Relaxed structures: In0.5625Ga0.4375As/In0.3125Al0.1875Ga0.5As on In0.375Al0.625As(001)

Each layer is strained to the substrate's lattice, and an alloy is one quasirandom cell.

A superlattice of the two layers (Al4As48Ga25In19), relaxed in r2SCAN:
96
Lattice="8.235 0 0 0 8.235 0 0 0 35.1594" pbc="T T T"
In 8.22 4.138 0.708
Ga 4.129 4.137 0.756
In 4.132 8.213 0.776
In 8.217 8.212 0.767
As 2.139 4.198 2.186
As 6.095 4.118 2.251
As 2.055 8.141 2.346
As 6.177 0.005 2.413
Ga 6.162 2.116 3.726
Ga 2.07 6.114 3.712
Ga 6.164 6.123 3.709
In 2.07 2.107 3.759
As 4.121 6.082 5.106
As 8.23 6.072 5.088
As 4.233 2.153 5.229
As 8.119 2.161 5.209
Ga 4.156 4.158 6.636
Ga 8.195 4.156 6.632
In 4.155 8.196 6.652
In 8.189 8.197 6.654
As 2.06 4.125 7.965
As 6.175 4.224 8.088
As 2.065 0.009 8.179
As 6.161 8.131 8.301
In 2.082 2.133 9.677
In 6.16 2.121 9.684
In 2.079 6.117 9.671
Ga 6.165 6.116 9.675
As 8.131 6.142 11.119
As 0.005 2.072 11.243
As 4.229 6.066 11.195
As 4.121 2.173 11.321
In 4.159 8.198 12.743
In 8.197 4.15 12.793
Ga 4.164 4.161 12.754
In 8.187 8.184 12.752
As 2.176 4.231 14.191
As 6.063 4.121 14.326
As 2.059 8.112 14.286
As 6.169 0 14.422
In 2.093 2.083 15.688
Ga 2.102 6.138 15.727
Ga 6.13 2.09 15.76
Ga 6.139 6.147 15.755
As 8.153 2.159 17.145
As 0.01 6.069 17.07
As 4.112 6.176 17.19
As 4.187 2.051 17.262
Ga 4.128 4.131 18.6
Ga 8.222 4.134 18.584
Ga 4.127 8.216 18.619
In 8.221 8.211 18.594
As 2.058 4.12 19.975
As 6.176 4.151 19.992
As 2.157 8.229 20.083
As 6.073 8.208 20.102
Ga 2.093 2.091 21.409
Ga 6.146 2.096 21.374
Ga 2.095 6.141 21.428
Al 6.149 6.146 21.453
As 8.218 2.061 22.706
As 4.14 2.159 22.818
As 0.006 6.177 22.757
As 4.118 6.071 22.869
In 4.139 0.019 24.343
In 8.211 0.024 24.339
Ga 4.131 4.093 24.335
In 8.209 4.096 24.337
As 2.159 4.023 25.781
As 2.057 0.105 25.899
As 6.064 4.117 25.874
As 6.176 8.231 25.995
Ga 2.099 2.102 27.306
Al 6.149 2.091 27.301
In 2.092 6.146 27.308
Al 6.141 6.141 27.315
As 0.005 2.169 28.637
As 4.125 2.065 28.745
As 8.138 6.07 28.731
As 4.212 6.178 28.837
Ga 4.131 0.027 30.179
In 8.219 0.028 30.169
Ga 4.133 4.097 30.175
Ga 8.222 4.093 30.167
As 2.063 4.111 31.549
As 2.164 0.006 31.642
As 6.175 4.091 31.577
As 6.067 0.026 31.673
Ga 2.098 2.087 32.994
Ga 6.141 2.089 33.025
Ga 2.103 6.148 32.976
Al 6.147 6.15 32.958
As 0.009 2.043 34.322
As 8.227 6.191 34.266
As 4.141 6.075 34.399
As 4.111 2.155 34.452
